Relaxed surfaces of LiScRh4Ga2 (R-3m)

Miller indices refer to the conventional cell with roughly a = 4.3 Å, c = 20.9 Å. A slab's termination, or an adsorbate's site, needn't be the most stable one. Unless it was free, the lattice is the bulk crystal's, which may come from another functional.

A (0001) slab (8 Ga, 4 Li, 16 Rh and 4 Sc atoms), relaxed in r2SCAN:
32
Lattice="4.2764 0 0 0 7.407 0 0 0 28.8691" pbc="T T F"
Li 0 0.013 7.352
Rh 2.138 1.247 8.467
Rh 0 4.927 8.451
Ga 0 2.473 9.114
Ga 2.138 6.169 9.086
Rh 2.138 3.707 9.989
Rh 0 7.403 10
Sc 2.138 1.231 10.963
Sc 0 4.939 10.951
Rh 0 2.467 11.866
Rh 2.138 6.173 11.865
Ga 2.138 3.703 12.735
Ga 0 7.406 12.743
Rh 2.138 1.232 13.601
Rh 0 4.937 13.6
Li 0 2.47 14.433
Li 2.138 6.171 14.436
Rh 0 0.002 15.268
Rh 2.138 3.704 15.269
Ga 2.138 1.235 16.127
Ga 0 4.938 16.134
Rh 0 2.469 17.004
Rh 2.138 6.175 17.003
Sc 0 0.003 17.906
Sc 2.138 3.703 17.918
Rh 2.138 1.239 18.869
Rh 0 4.934 18.88
Ga 0 2.473 19.783
Ga 2.138 6.168 19.755
Rh 2.138 3.714 20.418
Rh 0 7.394 20.402
Li 2.138 1.221 21.517

A (0001) slab (4 Ga, 2 Li, 8 Rh and 2 Sc atoms), relaxed in r2SCAN with the first 6 atoms held:
16
Lattice="4.2764 0 0 -2.1382 3.7035 0 0 0 28.0254" pbc="T T F"
Rh 0 2.469 11.859
Ga 0 0 12.747
Rh 2.138 1.234 13.591
Li 0 2.469 14.435
Rh 0 0 15.278
Ga 2.138 1.234 16.123
Li 0 0 7.348
Rh 2.138 1.234 8.454
Ga 0 2.469 9.077
Rh 0 0 9.977
Sc 2.138 1.234 10.965
Rh 0 2.469 16.995
Sc 0 0 17.928
Rh 2.138 1.234 18.85
Ga 0 2.469 19.767
Rh 0 0 20.407

A (11-20) slab (10 Ga, 5 Li, 20 Rh and 5 Sc atoms), relaxed in r2SCAN:
40
Lattice="7.407 0 0 2.469 6.9846 0 0 0 23.4529" pbc="T T F"
Li 0 0 7.165
Sc 4.938 3.492 7.25
Ga 2.433 1.703 7.478
Rh 7.422 2.681 7.541
Rh 2.454 4.304 7.541
Ga 7.443 5.281 7.478
Rh 4.841 0.859 7.664
Rh 5.035 6.126 7.664
Rh 1.219 0.815 9.595
Ga 6.204 1.728 9.587
Rh 3.733 2.594 9.578
Sc 1.234 3.492 9.608
Rh 6.143 4.391 9.578
Ga 3.672 5.257 9.587
Rh 8.657 6.17 9.595
Li 3.703 0 9.708
Li 0 0 11.726
Rh 4.969 0.859 11.726
Ga 2.483 1.687 11.726
Rh 7.41 2.572 11.726
Sc 4.938 3.492 11.726
Rh 2.466 4.412 11.726
Ga 7.393 5.297 11.726
Rh 4.907 6.126 11.726
Li 3.703 0 13.745
Sc 1.234 3.492 13.845
Rh 1.219 0.815 13.858
Ga 6.204 1.728 13.866
Rh 3.733 2.594 13.875
Rh 6.143 4.391 13.875
Ga 3.672 5.257 13.866
Rh 8.657 6.17 13.858
Rh 4.841 0.859 15.789
Rh 5.035 6.126 15.789
Rh 7.422 2.681 15.912
Rh 2.454 4.304 15.912
Ga 2.433 1.703 15.975
Ga 7.443 5.281 15.975
Sc 4.938 3.492 16.203
Li 0 0 16.288

A (01-18) slab (10 Ga, 5 Li, 20 Rh and 5 Sc atoms), relaxed in r2SCAN:
40
Lattice="4.2764 0 0 0 12.0963 0 0 0 23.5487" pbc="T T F"
Li 0 5.989 7.224
Sc 0 0.069 7.34
Ga 0 9.048 7.442
Ga 0 3.066 7.586
Rh 2.138 7.611 7.611
Rh 2.138 10.555 7.557
Rh 2.138 1.625 7.683
Rh 2.138 4.421 7.717
Ga 2.138 6.006 9.604
Rh 0 7.519 9.579
Sc 2.138 9.092 9.649
Rh 0 10.665 9.616
Ga 2.138 0.046 9.655
Rh 0 1.489 9.671
Li 2.138 3.016 9.747
Rh 0 4.52 9.663
Li 0 0.003 11.774
Rh 2.138 1.47 11.765
Ga 0 2.971 11.754
Rh 2.138 4.519 11.765
Sc 0 6.051 11.774
Rh 2.138 7.583 11.784
Ga 0 9.131 11.795
Rh 2.138 10.632 11.784
Li 2.138 9.086 13.802
Rh 0 1.437 13.933
Sc 2.138 3.01 13.9
Ga 2.138 6.095 13.945
Rh 0 7.582 13.885
Rh 0 10.612 13.878
Ga 2.138 12.056 13.893
Rh 0 4.583 13.97
Rh 2.138 7.681 15.832
Rh 2.138 4.49 15.938
Rh 2.138 10.476 15.866
Rh 2.138 1.547 15.992
Ga 0 9.035 15.963
Ga 0 3.053 16.107
Sc 0 12.032 16.209
Li 0 6.113 16.325

A (01-15) slab (16 Ga, 8 Li, 32 Rh and 8 Sc atoms), relaxed in r2SCAN:
64
Lattice="4.2764 0 0 0 18.6423 0 0 0 26.0005" pbc="T T F"
Li 0 18.577 7.38
Rh 0 7.713 8.025
Rh 2.138 17.014 8.091
Ga 2.138 6.435 8.261
Ga 0 15.715 8.255
Sc 2.138 3.45 8.657
Rh 0 5.034 8.678
Sc 0 12.733 8.675
Rh 2.138 14.324 8.662
Rh 0 1.957 9.222
Rh 2.138 11.215 9.226
Ga 2.138 0.455 9.473
Ga 0 9.72 9.484
Rh 2.138 8.34 9.902
Rh 0 17.673 9.889
Li 0 6.894 10.336
Li 2.138 16.184 10.365
Rh 2.138 5.363 10.636
Rh 0 14.678 10.623
Ga 0 3.97 10.947
Ga 2.138 13.267 10.938
Rh 2.138 2.512 11.219
Rh 0 11.82 11.218
Sc 0 1.001 11.615
Sc 2.138 10.321 11.616
Rh 2.138 18.144 11.947
Rh 0 8.821 11.959
Ga 2.138 7.306 12.279
Ga 0 16.622 12.277
Rh 0 5.851 12.661
Rh 2.138 15.164 12.663
Li 2.138 4.424 13.008
Li 0 13.73 12.993
Rh 0 2.989 13.338
Rh 2.138 12.302 13.339
Ga 2.138 1.532 13.724
Ga 0 10.848 13.722
Rh 2.138 9.332 14.042
Rh 0 0.009 14.054
Sc 0 7.832 14.384
Sc 2.138 17.153 14.385
Rh 2.138 6.333 14.782
Rh 0 15.641 14.781
Ga 0 4.886 15.063
Ga 2.138 14.183 15.053
Rh 2.138 3.475 15.377
Rh 0 12.791 15.365
Li 0 1.969 15.636
Li 2.138 11.26 15.665
Rh 2.138 0.481 16.112
Rh 0 9.814 16.098
Ga 2.138 8.434 16.517
Ga 0 17.699 16.528
Rh 0 6.938 16.774
Rh 2.138 16.197 16.779
Rh 0 3.83 17.339
Sc 2.138 5.42 17.326
Rh 2.138 13.119 17.322
Sc 0 14.703 17.344
Ga 2.138 2.439 17.746
Ga 0 11.719 17.74
Rh 0 1.14 17.909
Rh 2.138 10.441 17.976
Li 2.138 18.219 18.62

A (10-11) slab (12 Ga, 6 Li, 24 Rh and 6 Sc atoms), relaxed in r2SCAN:
48
Lattice="7.4081 0 0 2.4686 8.1889 0 0 0 25.8409" pbc="T T F"
Li 2.593 8.145 7.408
Rh 4.899 0.762 8.059
Rh 6.167 4.835 8.071
Ga 2.404 1.522 8.494
Ga 3.654 5.586 8.484
Rh 7.479 2.208 8.964
Rh 8.732 6.304 8.969
Sc 4.897 2.989 9.139
Sc 6.148 7.082 9.127
Rh 2.421 3.742 9.742
Rh 3.684 7.819 9.76
Ga 6.22 0.357 10.186
Ga 7.447 4.455 10.203
Rh 3.661 1.125 10.66
Rh 4.91 5.225 10.655
Li 1.232 1.86 11.149
Li 2.474 5.957 11.158
Rh 6.168 2.604 11.522
Rh 7.411 6.702 11.524
Ga 3.659 3.365 12.005
Ga 4.903 7.454 12.023
Rh 1.248 4.09 12.472
Rh 2.488 8.183 12.474
Sc 4.938 0.745 12.92
Sc 6.173 4.839 12.92
Rh 2.449 1.494 13.367
Rh 3.689 5.588 13.369
Ga 7.442 2.224 13.818
Ga 8.686 6.313 13.836
Rh 4.934 2.976 14.316
Rh 6.177 7.074 14.318
Li 2.463 3.721 14.683
Li 3.706 7.818 14.692
Rh 6.215 0.364 15.18
Rh 7.436 4.453 15.186
Ga 4.898 5.223 15.638
Ga 3.657 1.132 15.655
Rh 1.253 1.859 16.081
Rh 2.516 5.936 16.099
Sc 6.198 2.596 16.714
Sc 7.449 6.689 16.702
Rh 3.614 3.374 16.872
Rh 4.867 7.47 16.877
Ga 2.533 8.156 17.347
Ga 1.283 4.092 17.356
Rh 4.978 0.727 17.782
Rh 6.178 4.843 17.77
Li 2.345 1.533 18.433

A (11-23) slab (20 Ga, 10 Li, 40 Rh and 10 Sc atoms), relaxed in r2SCAN:
80
Lattice="7.4081 0 0 2.4686 14.6069 0 0 0 25.1228" pbc="T T F"
Li 9.746 14.532 7.387
Rh 2.64 9.577 7.945
Rh 1.375 2.328 7.951
Ga 2.437 4.64 8.077
Ga 3.689 11.908 8.057
Sc 3.794 1.854 8.275
Rh 3.684 6.882 8.325
Sc 5.067 9.167 8.267
Rh 4.897 14.16 8.301
Rh 4.856 4.196 8.79
Rh 6.105 11.504 8.787
Ga 6.16 6.453 9.019
Ga 7.392 13.762 9.02
Rh 6.152 1.387 9.315
Rh 7.393 8.683 9.338
Li 7.341 3.792 9.411
Li 8.594 11.069 9.391
Rh 1.142 6.067 9.736
Rh 2.375 13.344 9.731
Ga 1.174 1.002 10.023
Ga 2.414 8.306 10.041
Rh 2.435 3.314 10.274
Rh 3.671 10.61 10.262
Sc 3.7 5.64 10.538
Sc 4.934 12.94 10.529
Rh 3.742 0.664 10.749
Rh 4.976 7.969 10.758
Ga 4.991 2.93 11.028
Ga 6.229 10.229 11.018
Rh 6.201 5.223 11.315
Rh 7.444 12.523 11.301
Li 6.161 0.208 11.565
Li 7.39 7.513 11.573
Rh 7.381 2.512 11.788
Rh 8.616 9.812 11.79
Ga 1.184 4.793 12.032
Ga 2.424 12.084 12.033
Rh 2.42 7.105 12.309
Rh 3.658 14.404 12.293
Sc 2.47 2.087 12.561
Sc 3.704 9.39 12.561
Rh 3.75 4.376 12.83
Rh 4.988 11.675 12.814
Ga 4.985 6.696 13.09
Ga 6.224 13.987 13.091
Rh 4.966 1.661 13.334
Rh 6.201 8.968 13.332
Li 6.187 3.965 13.558
Li 7.426 11.267 13.55
Rh 7.372 6.257 13.821
Rh 8.615 13.557 13.808
Ga 7.357 1.243 14.095
Ga 8.588 8.552 14.104
Rh 1.198 3.509 14.374
Rh 2.432 10.811 14.365
Sc 2.474 5.84 14.593
Sc 3.708 13.14 14.584
Rh 2.505 0.859 14.849
Rh 3.737 8.17 14.861
Ga 3.765 3.172 15.1
Ga 4.995 10.474 15.082
Rh 5.033 5.436 15.391
Rh 6.266 12.713 15.386
Li 5.007 0.382 15.712
Li 6.222 7.711 15.731
Rh 6.196 2.786 15.808
Rh 7.423 10.097 15.785
Ga 7.424 5.018 16.103
Ga 8.656 12.327 16.104
Rh 1.303 7.276 16.336
Rh 2.552 14.584 16.332
Sc 1.146 2.32 16.847
Rh 2.511 4.62 16.822
Rh 3.724 11.898 16.798
Sc 2.341 9.613 16.856
Ga 4.972 14.14 17.046
Ga 3.719 6.872 17.065
Rh 3.565 1.846 17.171
Rh 4.768 9.203 17.178
Li 5.07 4.248 17.736

A (10-10) slab (18 Ga, 9 Li, 36 Rh and 9 Sc atoms), relaxed in r2SCAN:
72
Lattice="4.2764 0 0 0 20.9537 0 0 0 24.776" pbc="T T F"
Li 0 0.068 7.333
Sc 0 10.517 7.348
Rh 0 2.776 7.577
Ga 0 5.332 7.595
Ga 0 15.629 7.585
Rh 0 18.234 7.584
Rh 0 7.932 7.684
Rh 0 13.136 7.689
Ga 2.138 1.759 8.628
Rh 2.138 4.43 8.643
Li 2.138 6.985 8.646
Rh 2.138 9.608 8.605
Ga 2.138 12.238 8.65
Sc 2.138 17.471 8.554
Rh 2.138 14.794 8.733
Rh 2.138 20.168 8.812
Rh 0 0.839 9.907
Sc 0 3.488 9.921
Rh 0 11.352 9.865
Ga 0 19.266 9.913
Rh 0 6.173 9.981
Ga 0 8.717 9.989
Li 0 13.967 10.009
Rh 0 16.553 9.952
Ga 2.138 5.277 11.116
Sc 2.138 10.469 11.13
Rh 2.138 18.35 11.117
Li 2.138 0.004 11.189
Rh 2.138 2.565 11.174
Rh 2.138 7.822 11.182
Rh 2.138 13.106 11.155
Ga 2.138 15.671 11.165
Ga 0 1.691 12.388
Rh 0 4.402 12.385
Li 0 6.985 12.388
Rh 0 9.568 12.391
Ga 0 12.278 12.388
Rh 0 14.82 12.408
Sc 0 17.461 12.388
Rh 0 20.103 12.368
Rh 2.138 0.863 13.621
Sc 2.138 3.5 13.646
Rh 2.138 6.147 13.594
Rh 2.138 11.404 13.602
Li 2.138 13.965 13.587
Ga 2.138 19.252 13.611
Ga 2.138 8.692 13.66
Rh 2.138 16.573 13.659
Li 0 0.003 14.767
Ga 0 5.253 14.787
Rh 0 7.796 14.795
Rh 0 18.369 14.824
Rh 0 2.617 14.911
Sc 0 10.481 14.855
Rh 0 13.131 14.869
Ga 0 15.657 14.863
Rh 2.138 14.755 15.964
Rh 2.138 20.128 16.043
Ga 2.138 1.731 16.126
Li 2.138 6.984 16.13
Rh 2.138 9.539 16.133
Ga 2.138 12.211 16.148
Rh 2.138 4.361 16.171
Sc 2.138 17.452 16.222
Rh 0 0.833 17.087
Rh 0 6.037 17.092
Ga 0 8.637 17.181
Rh 0 11.193 17.199
Rh 0 16.689 17.192
Ga 0 19.294 17.191
Sc 0 3.452 17.428
Li 0 13.901 17.443

A (1 0 -1 10) slab (12 Ga, 6 Li, 24 Rh and 6 Sc atoms), relaxed in r2SCAN:
48
Lattice="4.2764 0 0 0 14.1839 0 0 0 25.7411" pbc="T T F"
Ga 0 7.928 7.718
Rh 2.138 3.15 8.067
Li 2.138 5.839 8.075
Rh 0 10.339 8.102
Sc 0 12.9 8.256
Rh 0 1.28 8.811
Rh 2.138 8.429 8.838
Ga 0 3.937 9.149
Ga 2.138 10.941 9.279
Rh 0 6.451 9.667
Rh 2.138 13.467 9.66
Sc 2.138 1.877 10.144
Li 0 9.063 10.234
Rh 2.138 4.558 10.501
Rh 0 11.643 10.615
Ga 2.138 7.127 10.98
Ga 0 14.141 11.081
Rh 2.138 9.705 11.524
Rh 0 2.546 11.554
Li 2.138 12.261 11.947
Sc 0 5.143 11.95
Rh 0 7.754 12.411
Rh 2.138 0.62 12.455
Ga 0 10.359 12.834
Ga 2.138 3.183 12.907
Rh 2.138 5.788 13.33
Rh 0 12.921 13.286
Li 0 1.28 13.794
Sc 2.138 8.398 13.791
Rh 0 3.837 14.217
Rh 2.138 10.996 14.187
Ga 2.138 13.584 14.661
Ga 0 6.414 14.761
Rh 2.138 1.899 15.127
Rh 0 8.983 15.24
Li 2.138 4.479 15.507
Sc 0 11.664 15.597
Rh 0 0.074 16.081
Rh 2.138 7.09 16.074
Ga 0 2.601 16.463
Ga 2.138 9.604 16.592
Rh 0 5.113 16.903
Rh 2.138 12.262 16.93
Sc 2.138 0.641 17.485
Rh 2.138 3.202 17.639
Li 0 7.703 17.666
Rh 0 10.392 17.675
Ga 2.138 5.613 18.024

A (10-17) slab (20 Ga, 10 Li, 40 Rh and 10 Sc atoms), relaxed in r2SCAN:
80
Lattice="8.5529 0 0 -2.1382 11.1112 0 0 0 26.5402" pbc="T T F"
Sc -0.003 6.73 7.581
Rh -2.099 11.018 7.937
Rh 2.098 11.026 7.938
Ga 2.184 4.637 8.297
Ga 6.371 4.623 8.308
Li 0.005 2.511 8.351
Li 4.271 2.545 8.378
Rh 0.002 9.102 8.376
Rh 4.275 8.974 8.484
Rh 2.158 6.971 8.965
Rh 6.393 6.963 8.966
Ga 6.416 0.43 9.128
Ga 2.137 0.57 9.123
Rh 0.002 4.936 9.469
Rh 4.275 5.004 9.502
Sc 2.143 9.445 9.795
Sc 6.411 9.437 9.795
Rh 2.121 2.933 10.046
Rh 6.431 2.878 10.018
Ga 0.001 7.369 10.399
Ga 4.275 7.362 10.445
Rh 0.003 0.897 10.581
Rh 4.273 0.911 10.571
Li 2.131 5.381 10.994
Li 6.423 5.359 10.984
Rh 0 9.853 11.294
Rh 4.277 9.856 11.297
Ga 4.284 3.366 11.422
Ga -0.007 3.34 11.469
Rh 2.124 7.812 11.881
Rh 6.429 7.807 11.879
Sc 2.142 1.241 12.096
Sc 6.411 1.234 12.099
Rh 0 5.787 12.393
Rh 4.277 5.779 12.409
Ga 2.138 10.277 12.718
Ga 6.415 10.275 12.717
Rh 2.139 3.717 12.973
Rh 6.413 3.722 12.963
Li -0.001 8.237 13.276
Li 4.278 8.225 13.264
Rh 0.001 1.629 13.577
Rh 4.275 1.634 13.567
Ga 2.138 6.185 13.822
Ga 6.414 6.187 13.823
Rh -0.001 10.683 14.131
Rh 4.277 10.675 14.147
Sc 0.003 4.116 14.441
Sc 4.273 4.11 14.444
Rh 2.153 8.65 14.659
Rh 6.4 8.655 14.661
Ga 2.131 1.985 15.118
Ga 6.422 2.011 15.071
Rh 0 6.606 15.243
Rh 4.277 6.609 15.246
Li 2.145 11.081 15.546
Li 6.406 11.103 15.556
Rh 2.141 4.439 15.969
Rh 6.411 4.454 15.959
Ga 0.001 9.099 16.095
Ga 4.276 9.093 16.141
Rh 4.293 2.418 16.494
Rh -0.016 2.473 16.522
Sc 2.134 7.017 16.745
Sc 6.419 7.025 16.746
Rh 2.139 0.347 17.038
Rh 6.413 0.414 17.071
Ga 4.278 4.781 17.418
Ga -0.001 4.92 17.412
Rh 2.118 9.491 17.575
Rh 6.436 9.499 17.575
Rh 0.001 7.488 18.056
Ga 0.043 0.727 18.233
Ga 4.231 0.713 18.244
Li 2.144 2.806 18.163
Li 6.409 2.84 18.189
Rh 4.274 7.36 18.165
Rh 2.178 5.435 18.602
Rh 6.375 5.444 18.603
Sc 4.279 9.731 18.959

A (12-38) slab (18 Ga, 9 Li, 36 Rh and 9 Sc atoms), relaxed in r2SCAN:
72
Lattice="8.5538 0 0 -4.2759 10.4753 0 0 0 24.8311" pbc="T T F"
Li -0.034 10.382 7.307
Sc 0.069 0.024 7.451
Ga 4.193 5.257 7.595
Rh 4.298 7.836 7.614
Rh 0.13 2.685 7.668
Rh 4.145 2.679 7.711
Ga 0.061 5.243 7.658
Rh -0.01 7.706 7.74
Sc 6.401 3.451 8.475
Rh 6.428 0.803 8.649
Ga 2.112 8.702 8.638
Rh -2.114 6.105 8.682
Ga -2.097 8.734 8.693
Rh 2.135 0.832 8.763
Li 2.127 3.565 8.784
Rh 2.109 6.124 8.776
Rh -0.013 9.577 9.899
Rh 4.319 9.648 9.923
Ga 4.245 1.689 9.963
Ga 0.04 1.766 9.98
Rh 4.263 4.346 9.969
Rh -0.004 4.358 10.028
Li -0.031 6.956 10.046
Sc 4.302 6.999 9.978
Sc 6.422 0.006 11.145
Rh 6.444 2.662 11.125
Rh 2.115 2.605 11.197
Ga 2.09 5.201 11.198
Ga -2.102 5.271 11.161
Rh 2.119 7.848 11.183
Rh -2.128 7.888 11.217
Li -2.126 10.466 11.179
Rh 0.037 0.895 12.394
Rh 4.243 0.854 12.38
Li 0.002 3.492 12.416
Sc 4.279 3.492 12.416
Rh -0.033 6.09 12.437
Ga -0.032 8.702 12.377
Rh 4.314 6.131 12.451
Ga 4.314 8.758 12.454
Ga 6.468 1.784 13.633
Rh 6.443 4.38 13.634
Rh -2.144 9.572 13.614
Rh 2.163 9.613 13.648
Ga 2.106 1.714 13.67
Rh 2.114 4.322 13.706
Li -2.146 6.994 13.653
Sc 2.135 6.979 13.686
Li 0.035 0.029 14.785
Rh 0.008 2.627 14.804
Rh 4.295 2.639 14.862
Ga -0.036 5.219 14.852
Ga 4.313 5.296 14.869
Rh -0.037 7.812 14.908
Rh 4.295 7.884 14.932
Sc -0.02 10.461 14.853
Li 6.431 3.42 16.047
Rh 2.118 0.88 16.149
Rh 6.449 0.861 16.055
Rh -2.131 6.153 16.068
Ga -2.175 8.726 16.138
Rh 2.13 6.182 16.182
Ga 2.17 8.758 16.193
Sc 2.157 3.533 16.357
Rh 4.413 4.306 17.12
Rh 4.292 9.754 17.092
Ga -0.057 1.742 17.173
Ga 4.365 1.727 17.236
Rh -0.126 4.3 17.163
Rh -0.017 9.624 17.217
Sc -0.065 6.961 17.38
Li 4.316 7.079 17.524

A (02-21) slab (24 Ga, 12 Li, 48 Rh and 12 Sc atoms), relaxed in r2SCAN:
96
Lattice="8.5529 0 0 -2.1382 14.0236 0 0 0 25.9674" pbc="T T F"
Sc 0 10.505 7.544
Rh 4.276 13.05 7.929
Ga 2.136 1.526 8.049
Rh 0 13.046 7.974
Ga 6.415 1.464 8.061
Li 6.425 6.863 8.243
Rh 2.137 4.109 8.266
Rh 6.414 4.074 8.255
Li 2.129 6.883 8.26
Rh 2.123 9.569 8.682
Rh 6.432 9.566 8.679
Ga 2.167 12.108 8.85
Ga 6.385 12.108 8.849
Rh 0.008 0.6 9.136
Rh 4.267 0.599 9.134
Sc -0.001 3.263 9.163
Sc 4.277 3.266 9.163
Rh 4.276 5.92 9.643
Rh 0.001 5.908 9.655
Ga 0.004 8.458 9.702
Ga 4.274 8.454 9.722
Rh 4.277 11.09 9.926
Rh 0.001 11.134 10.03
Li 0 13.709 10.343
Li 4.275 13.674 10.302
Rh 2.138 2.242 10.479
Rh 6.414 2.233 10.483
Ga 2.142 4.942 10.676
Ga 6.411 4.935 10.659
Rh 6.426 7.467 10.846
Rh 2.127 7.473 10.872
Sc 2.145 10.115 11.157
Sc 6.408 10.115 11.152
Rh 2.125 12.746 11.422
Rh 6.427 12.745 11.419
Ga 0.001 1.264 11.626
Ga 4.274 1.265 11.625
Rh -0.001 3.925 11.789
Rh 4.278 3.925 11.787
Li 0.002 6.522 12.074
Li 4.275 6.514 12.064
Rh 0.004 9.092 12.277
Rh 4.273 9.068 12.277
Ga 4.279 11.789 12.501
Ga -0.004 11.809 12.577
Rh 2.139 0.315 12.801
Rh 6.413 0.298 12.78
Sc 2.137 2.943 12.986
Sc 6.416 2.928 12.981
Rh 2.14 5.572 13.187
Rh 6.414 5.556 13.166
Ga 6.418 8.085 13.39
Ga 2.136 8.105 13.467
Rh 2.141 10.826 13.69
Rh 6.411 10.802 13.69
Li 2.14 13.38 13.904
Li 6.412 13.373 13.894
Rh 0.001 1.945 14.179
Rh 4.275 1.946 14.18
Ga -0.001 4.607 14.341
Ga 4.279 4.606 14.342
Rh -0.013 7.15 14.548
Rh 4.29 7.148 14.545
Sc 0.007 9.779 14.815
Sc 4.269 9.78 14.81
Rh -0.012 12.427 15.121
Rh 4.287 12.422 15.095
Ga 2.142 0.936 15.309
Ga 6.411 0.929 15.291
Rh 2.139 3.638 15.485
Rh 6.415 3.629 15.488
Li 6.414 6.185 15.624
Li 2.14 6.221 15.665
Rh 6.414 8.76 15.937
Rh 2.138 8.804 16.041
Ga 2.14 11.441 16.246
Ga 6.411 11.437 16.266
Rh 2.138 13.975 16.325
Rh 6.414 13.986 16.313
Sc 0.001 2.607 16.805
Sc 4.276 2.604 16.804
Rh -0.008 5.271 16.832
Rh 4.286 5.272 16.833
Ga 0.029 7.787 17.119
Ga 4.247 7.786 17.117
Rh -0.017 10.328 17.288
Rh 4.291 10.326 17.285
Rh 2.138 1.797 17.713
Rh 6.416 1.762 17.702
Li -0.01 13.031 17.724
Li 4.285 13.012 17.707
Ga 6.417 4.345 17.918
Ga 2.138 4.407 17.907
Rh 2.139 6.844 18.039
Rh 6.414 6.848 17.993
Sc 6.414 9.389 18.424

A (1 0 -1 16) slab (18 Ga, 9 Li, 36 Rh and 9 Sc atoms), relaxed in r2SCAN:
72
Lattice="4.2764 0 0 0 20.9505 0 0 0 24.887" pbc="T T F"
Li 0 6.967 7.308
Ga 0 1.716 7.549
Sc 0 17.284 7.506
Rh 0 4.228 7.615
Rh 0 20.033 7.63
Ga 0 12.221 7.722
Rh 0 9.678 7.771
Rh 0 14.755 7.774
Ga 2.138 5.287 8.563
Rh 2.138 2.583 8.67
Rh 2.138 7.934 8.702
Li 2.138 10.574 8.672
Sc 2.138 20.885 8.658
Rh 2.138 13.118 8.804
Ga 2.138 15.634 8.819
Rh 2.138 18.194 8.774
Rh 0 6.137 9.824
Rh 0 0.828 10.018
Sc 0 3.478 9.976
Ga 0 8.722 9.969
Rh 0 11.36 10.04
Rh 0 16.578 10.017
Ga 0 19.148 10.041
Li 0 13.965 10.083
Sc 2.138 6.974 11.117
Ga 2.138 1.706 11.246
Rh 2.138 4.351 11.219
Rh 2.138 9.638 11.164
Ga 2.138 12.272 11.176
Li 2.138 17.458 11.239
Rh 2.138 20.074 11.207
Rh 2.138 14.864 11.259
Li 0 0 12.444
Rh 0 7.831 12.425
Sc 0 10.475 12.444
Ga 0 15.737 12.436
Rh 0 18.351 12.42
Rh 0 2.599 12.467
Ga 0 5.213 12.451
Rh 0 13.119 12.462
Li 2.138 3.492 13.648
Rh 2.138 6.086 13.628
Ga 2.138 19.245 13.641
Rh 2.138 0.876 13.68
Ga 2.138 8.678 13.711
Rh 2.138 11.312 13.723
Rh 2.138 16.599 13.668
Sc 2.138 13.976 13.77
Ga 0 1.803 14.846
Li 0 6.985 14.804
Rh 0 9.59 14.847
Rh 0 4.372 14.87
Ga 0 12.229 14.918
Sc 0 17.473 14.911
Rh 0 20.122 14.869
Rh 0 14.813 15.063
Rh 2.138 2.757 16.113
Ga 2.138 5.317 16.068
Rh 2.138 7.833 16.083
Sc 2.138 0.065 16.229
Li 2.138 10.376 16.215
Rh 2.138 13.016 16.185
Rh 2.138 18.368 16.217
Ga 2.138 15.664 16.324
Rh 0 6.196 17.113
Rh 0 11.272 17.116
Ga 0 8.73 17.165
Rh 0 0.917 17.257
Rh 0 16.722 17.272
Ga 0 19.235 17.338
Sc 0 3.667 17.381
Li 0 13.984 17.579
